Relaxed crystal structures

Nd2ZnPtO6 (P21/c), relaxed in HSE06:
{"group": "P2_1/c", "cell": {"a": 5.46, "b": 5.765, "c": 9.509, "beta": 124.95}, "sites": [["Nd", "4e", 0.2679, 0.0672, 0.7497], ["Zn", "2a", 0, 0, 0], ["Pt", "2d", 0.5, 0, 0.5], ["O", "4e", 0.1523, 0.032, 0.2537], ["O", "4e", 0.2525, 0.6942, 0.0511], ["O", "4e", 0.365, 0.2067, 0.0531]]}

La2ZnPdO6 (R-3), relaxed in HSE06:
{"group": "R-3", "cell": {"a": 5.661, "c": 13.297}, "sites": [["La", "6c", 0, 0, 0.2515], ["Zn", "3a", 0, 0, 0], ["Pd", "3b", 0, 0, 0.5], ["O", "18f", 0.5747, 0.9897, 0.2497]]}

CaZnSi2O6 (C2/c), relaxed in HSE06:
{"group": "C2/c", "cell": {"a": 9.856, "b": 9.004, "c": 5.277, "beta": 106.43}, "sites": [["Ca", "4e", 0, 0.2032, 0.25], ["Zn", "4e", 0, 0.5954, 0.25], ["Si", "8f", 0.2137, 0.092, 0.7682], ["O", "8f", 0.1166, 0.411, 0.1438], ["O", "8f", 0.139, 0.2473, 0.6786], ["O", "8f", 0.1511, 0.0159, -0.0001]]}
